Relaxed surfaces of RbScC2O6 (C2/c)

Miller indices refer to the conventional cell with roughly a = 8.7 Å, b = 9.6 Å, c = 7.2 Å, beta = 110.4°. A slab's termination, or an adsorbate's site, needn't be the most stable one. Unless it was free, the lattice is the bulk crystal's, which may come from another functional.

A (10-1) slab (16 C, 48 O, 8 Rb and 8 Sc atoms), relaxed in r2SCAN:
80
Lattice="8.9796 0 0 0 9.5228 0 0 0 28.4636" pbc="T T F"
O 6.539 7.113 8.174
O 2.049 7.171 8.174
O 8.289 5.73 8.46
C 7.741 6.894 8.535
C 3.252 7.39 8.535
O 3.799 8.554 8.46
O 3.958 6.452 9.083
O 8.447 7.832 9.083
Rb 0.62 0.735 9.412
Rb 5.11 4.027 9.412
Sc 0.895 6.38 9.714
Sc 5.385 7.905 9.714
O 6.36 0.146 10.203
O 1.871 4.615 10.203
C 6.303 1.157 10.994
C 1.813 3.605 10.994
O 6.334 6.531 11.007
O 1.844 7.753 11.007
O 5.187 1.728 11.246
O 0.697 3.034 11.246
C 7.272 5.698 11.32
O 8.5 6.051 11.293
O 4.01 8.233 11.293
C 2.783 8.587 11.32
O 7.399 1.596 11.488
O 2.909 3.165 11.488
O 2.45 0.248 11.68
O 6.94 4.513 11.68
Rb 3.671 5.738 12.592
Rb 8.161 8.546 12.592
Sc 3.718 1.621 12.712
Sc 8.207 3.14 12.712
O 4.908 0.202 13.704
O 0.418 4.56 13.704
O 8.97 1.569 13.918
O 4.481 3.192 13.918
O 2.208 1.562 14.119
O 6.698 3.2 14.119
C 0.337 5.737 14.201
C 4.826 8.547 14.201
C 1.078 0.976 14.263
C 5.568 3.786 14.263
O 8.186 6.323 14.345
O 3.696 7.961 14.345
O 1.424 6.331 14.545
O 5.913 7.954 14.545
O 5.486 4.963 14.76
O 0.997 9.321 14.76
Sc 6.676 6.383 15.752
Sc 2.187 7.901 15.752
Rb 6.723 0.977 15.871
Rb 2.233 3.785 15.871
O 7.944 5.01 16.784
O 3.454 9.275 16.784
O 2.995 6.357 16.975
O 7.485 7.927 16.975
C 3.122 0.936 17.143
C 7.612 3.825 17.143
O 1.894 1.289 17.171
O 6.384 3.472 17.171
O 5.207 6.489 17.218
O 0.717 7.795 17.218
O 4.06 1.77 17.456
O 8.55 2.992 17.456
C 4.091 5.918 17.47
C 8.581 8.366 17.47
O 4.034 4.907 18.261
O 8.523 9.377 18.261
Sc 0.519 1.618 18.749
Sc 5.009 3.143 18.749
Rb 0.794 5.496 19.051
Rb 5.284 8.788 19.051
O 6.437 1.691 19.381
O 1.947 3.07 19.381
C 2.653 2.132 19.929
C 7.142 2.629 19.929
O 2.105 0.969 20.003
O 6.595 3.793 20.003
O 3.855 2.351 20.29
O 8.345 2.41 20.29

A (22-1) slab (16 C, 48 O, 8 Rb and 8 Sc atoms), relaxed in r2SCAN:
80
Lattice="6.4127 0 0 2.513 13.34 0 0 0 27.9577" pbc="T T F"
O 8.218 10.345 7.924
O 3.625 5.445 8.612
O 5.105 12.97 8.677
Rb 8.399 13.334 8.772
O 1.458 3.31 8.895
O 6.86 8.884 8.949
C 7.659 9.93 8.945
O 5.648 3.233 9.031
C 6.757 3.856 9.194
C 3.62 6.561 9.234
Rb 4.386 10.27 9.15
Sc 3.532 3.511 9.305
O 3.526 1.511 9.42
C 2.666 0.526 9.538
O 4.72 7.18 9.497
O 2.515 7.099 9.62
O 6.744 5.046 9.711
Sc 6.83 7.059 9.764
O 7.817 10.529 10.097
O 1.899 0.527 10.59
O 3.522 4.172 11.193
O 7.665 12.95 11.599
O 6.669 7.22 11.765
O 5.528 10.674 11.932
Sc 7.635 10.942 12.069
O 3.336 10.646 12.189
C 5.144 0.699 12.281
C 2.828 4.015 12.283
Rb 3.695 7.697 12.293
O 1.972 3.078 12.362
C 4.464 11.226 12.381
Sc 1.946 0.989 12.561
O 6.246 1.281 12.594
Rb 5.982 4.41 12.626
O 4.046 1.231 12.669
C 6.824 7.979 12.822
O 7.632 8.957 12.772
O 4.515 12.33 13.037
O 3.021 4.844 13.227
O 6.158 7.676 13.858
O 7.56 11.668 14.1
O 1.771 1.16 14.731
O 2.79 7.014 14.92
C 6.893 11.365 15.136
O 6.086 10.387 15.186
Rb 5.222 1.594 15.332
O 7.158 4.773 15.289
O 4.958 4.723 15.364
Sc 2.846 5.015 15.397
O 2.82 2.926 15.596
C 2.841 8.118 15.577
C 1.964 1.989 15.675
C 6.06 5.305 15.677
Rb 3.61 11.647 15.665
O 3.969 8.698 15.769
Sc 6.083 8.402 15.889
O 1.777 8.67 16.026
O 7.048 12.124 16.192
O 6.052 6.394 16.359
O 1.269 1.832 16.764
O 2.892 5.477 17.368
O 5.901 8.814 17.86
O 4.461 0.958 18.246
Sc 6.887 12.285 18.194
O 4.79 12.245 18.338
C 2.126 5.478 18.42
O 1.266 4.493 18.538
O 2.585 12.164 18.46
Sc 1.26 2.493 18.653
C 3.685 12.783 18.724
C 4.447 2.148 18.764
Rb 2.918 9.074 18.807
O 5.556 2.771 18.927
C 6.059 9.414 19.012
O 6.858 10.46 19.009
O 3.334 2.694 19.063
Rb 5.318 6.01 19.186
O 1.167 0.559 19.346
O 2.2 6.374 19.281
O 5.5 8.999 20.033

A (11-1) slab (8 C, 24 O, 4 Rb and 4 Sc atoms), relaxed in r2SCAN:
40
Lattice="6.4127 0 0 -2.2788 7.9715 0 0 0 27.4757" pbc="T T F"
O 3.549 1.934 8.016
Rb -0.423 2.645 9.005
C 2.933 2.14 9.059
O 1.985 1.321 9.492
O 3.154 3.182 9.82
O 2.946 6.083 10.32
C 2.952 7.325 10.603
O 4.062 7.97 10.717
O 4.133 0.008 10.77
Sc -0.236 7.95 10.948
O 0.779 4.066 11.379
Sc 2.897 4.364 11.435
C -0.276 4.76 11.576
O -0.219 6.047 11.609
O 5.015 4.171 11.746
O 1.884 0.856 12.755
O 2.868 2.847 12.905
Rb 5.342 1.549 13.018
O 2.76 5.787 13.045
C 2.046 1.998 13.373
C 2.088 5.973 14.102
O 1.374 2.185 14.43
Rb -1.208 6.423 14.458
O 1.265 5.125 14.57
O 2.25 7.115 14.721
O -0.881 3.8 15.73
O 4.353 1.925 15.867
C 4.41 3.211 15.9
Sc 1.237 3.608 16.04
O 3.355 3.906 16.096
Sc 4.369 0.021 16.528
O 0.001 7.964 16.706
O 0.071 0.001 16.759
C 1.182 0.646 16.872
O 1.188 1.889 17.156
O 0.98 4.79 17.655
O 2.148 6.65 17.984
C 1.201 5.832 18.417
Rb 4.557 5.327 18.47
O 0.585 6.038 19.459

A (010) slab (12 C, 36 O, 6 Rb and 6 Sc atoms), relaxed in r2SCAN:
60
Lattice="6.9573 0 0 2.9879 8.0547 0 0 0 29.9504" pbc="T T F"
O 1.236 1.847 8.499
O 5.23 6.208 8.499
Rb 3.233 4.027 8.649
C 7.021 1.692 9.024
C 6.403 6.362 9.024
O 6.678 0.462 9.246
O 6.746 7.592 9.246
O 6.279 2.656 9.409
O 7.145 5.399 9.409
Sc 1.739 0 9.526
O 2.402 1.263 11.049
O 1.736 3.398 11.033
Sc 6.712 4.027 10.962
O 4.73 4.657 11.033
O 4.065 6.792 11.049
Rb 5.218 0 11.532
C 2.327 2.421 11.617
C 4.14 5.634 11.617
O 6.377 2.519 12.424
O 7.047 5.536 12.424
O 2.865 2.549 12.764
O 3.602 5.506 12.764
Rb 1.739 0 13.6
C 5.83 2.368 13.572
C 7.594 5.686 13.572
O 5.168 3.317 14.125
O 8.256 4.738 14.125
O 5.969 1.243 14.179
Sc 3.233 4.027 14.212
O 7.455 6.812 14.179
Sc 5.218 0 15.739
O 3.283 0.711 15.825
O 2.482 2.784 15.771
O 3.984 5.27 15.771
O 3.183 7.344 15.825
C 2.621 1.659 16.379
Rb 6.712 4.027 16.35
C 3.845 6.396 16.379
O 5.586 1.478 17.186
O 7.837 6.576 17.186
O 2.074 1.509 17.526
O 4.392 6.546 17.526
C 6.124 1.606 18.334
C 7.3 6.448 18.334
Rb 3.233 4.027 18.418
O 6.715 0.629 18.917
O 6.05 2.764 18.902
O 7.374 5.29 18.902
O 6.709 7.425 18.917
Sc 1.739 0 18.988
Sc 6.712 4.027 20.424
O 2.172 1.371 20.542
O 4.294 6.683 20.542
O 1.774 3.565 20.705
O 4.693 4.49 20.705
C 1.43 2.335 20.927
C 5.036 5.72 20.927
Rb 5.218 0 21.302
O 7.215 2.181 21.452
O 6.209 5.874 21.452
